Relaxed surfaces of AlGaP2 (P-4m2)

Miller indices refer to the conventional cell with roughly a = 3.9 Å, c = 5.5 Å. A slab's termination, or an adsorbate's site, needn't be the most stable one. Unless it was free, the lattice is the bulk crystal's, which may come from another functional.

A (100) slab (4 Al, 4 Ga and 8 P atoms), relaxed in r2SCAN with the first 8 atoms held:
16
Lattice="3.8668 0 0 0 5.4628 0 0 0 27.4739" pbc="T T F"
Al 0 0 10.837
P 1.933 1.365 10.837
Ga 1.933 2.731 12.77
P 0 4.098 12.77
Al 0 0 14.704
P 1.933 1.365 14.704
Ga 1.933 2.731 16.637
P 0 4.098 16.637
P 1.933 1.493 6.794
Al 0 0.368 7.376
Ga 1.933 2.699 8.84
P 0 4.073 8.904
P 1.933 1.326 18.555
Al 0 5.425 18.636
Ga 1.933 3.094 20.06
P 0 4.21 20.668

A (112) slab (7 Al, 7 Ga and 14 P atoms), relaxed in r2SCAN:
28
Lattice="5.4685 0 0 0 7.7296 0 0 0 25.5356" pbc="T T F"
P 1.295 0 6.785
P 1.312 3.856 6.796
Ga 2.426 1.921 7.398
Al 2.424 5.798 7.396
Al 0.087 3.861 8.816
Ga 0.087 7.725 8.832
P 4.186 1.928 8.92
P 4.188 5.794 8.91
P 1.417 3.857 10.811
P 1.426 7.725 10.822
Al 2.801 1.929 10.857
Ga 2.798 5.788 10.852
P 4.178 1.926 12.771
Ga 0.08 3.857 12.768
P 4.178 5.787 12.764
Al 0.076 7.722 12.768
Ga 2.798 1.925 14.684
P 1.417 3.857 14.724
Al 2.801 5.785 14.679
P 1.426 7.718 14.714
P 4.188 1.919 16.626
P 4.186 5.786 16.615
Al 0.087 3.852 16.72
Ga 0.087 7.718 16.704
Al 2.424 1.915 18.14
Ga 2.426 5.793 18.137
P 1.312 3.857 18.74
P 1.295 7.714 18.75

A (001) slab (6 Al, 6 Ga and 12 P atoms), relaxed in r2SCAN:
24
Lattice="5.4685 0 0 0 5.4685 0 0 0 30.3284" pbc="T T F"
Ga 2.734 0 8.088
P 4.267 1.533 8.257
P 1.202 3.936 8.257
Al 0 0 9.692
Al 2.734 2.734 9.692
P 1.365 1.37 11.069
P 4.104 4.099 11.069
Ga 2.734 0 12.429
Ga 0 2.734 12.439
P 4.099 1.364 13.801
P 1.37 4.104 13.801
Al 0 0 15.164
Al 2.734 2.734 15.164
P 1.364 1.37 16.528
P 4.104 4.099 16.528
Ga 2.734 0 17.889
Ga 0 2.734 17.9
P 4.099 1.365 19.259
P 1.37 4.104 19.259
Al 0 0 20.637
Al 2.734 2.734 20.637
P 1.533 1.202 22.071
P 3.936 4.267 22.071
Ga 0 2.734 22.24

A (210) slab (14 Al, 14 Ga and 28 P atoms), relaxed in r2SCAN:
56
Lattice="8.6465 0 0 0 10.9256 0 0 0 26.0451" pbc="T T F"
P 2.334 10.158 7.095
P 3.817 0.858 7.618
Ga 6.318 7.634 7.623
P 4.219 6.783 7.669
Al 7.988 5.902 8.236
Al 0.412 10.659 8.257
P 6.837 3.961 8.497
Ga 2.794 8.351 8.643
P 6.966 9.663 8.638
Ga 2.777 2.292 9.061
Al 5.184 5.438 9.39
Al 5.113 0.029 9.488
P 0.967 6.96 9.516
P 0.747 1.453 9.741
Ga 7.634 2.908 10.407
P 3.464 4.089 10.376
Ga 7.808 8.251 10.459
P 3.52 9.565 10.529
P 6.007 1.399 11.234
Al 1.715 5.484 11.221
P 6.059 6.817 11.241
Al 1.763 10.92 11.369
P 8.63 4.148 12.139
Ga 4.307 2.732 12.164
Ga 4.382 8.189 12.196
P 8.637 9.601 12.203
Al 6.886 0.074 13.014
Al 6.949 5.537 13.032
P 2.6 6.837 12.967
P 2.588 1.374 13.078
Ga 0.806 2.726 13.849
P 5.198 4.138 13.842
Ga 0.881 8.195 13.882
P 5.204 9.61 13.906
Al 3.425 5.457 14.676
Al 3.473 0.021 14.824
P 7.775 1.354 14.805
P 7.827 6.861 14.811
P 1.668 4.102 15.516
Ga 6.026 2.788 15.586
Ga 6.201 8.371 15.639
P 1.724 9.552 15.669
P 4.441 6.916 16.304
P 4.221 1.498 16.529
Al 0.074 5.491 16.558
Al 0.004 10.901 16.655
Ga 2.411 7.754 16.984
Ga 2.394 2.889 17.402
P 6.868 4.2 17.407
P 6.997 9.424 17.548
Al 5.846 0.439 17.81
Al 4.776 5.196 17.788
P 0.968 1.32 18.377
Ga 7.517 2.171 18.423
P 1.37 6.321 18.428
P 2.854 4.695 18.95
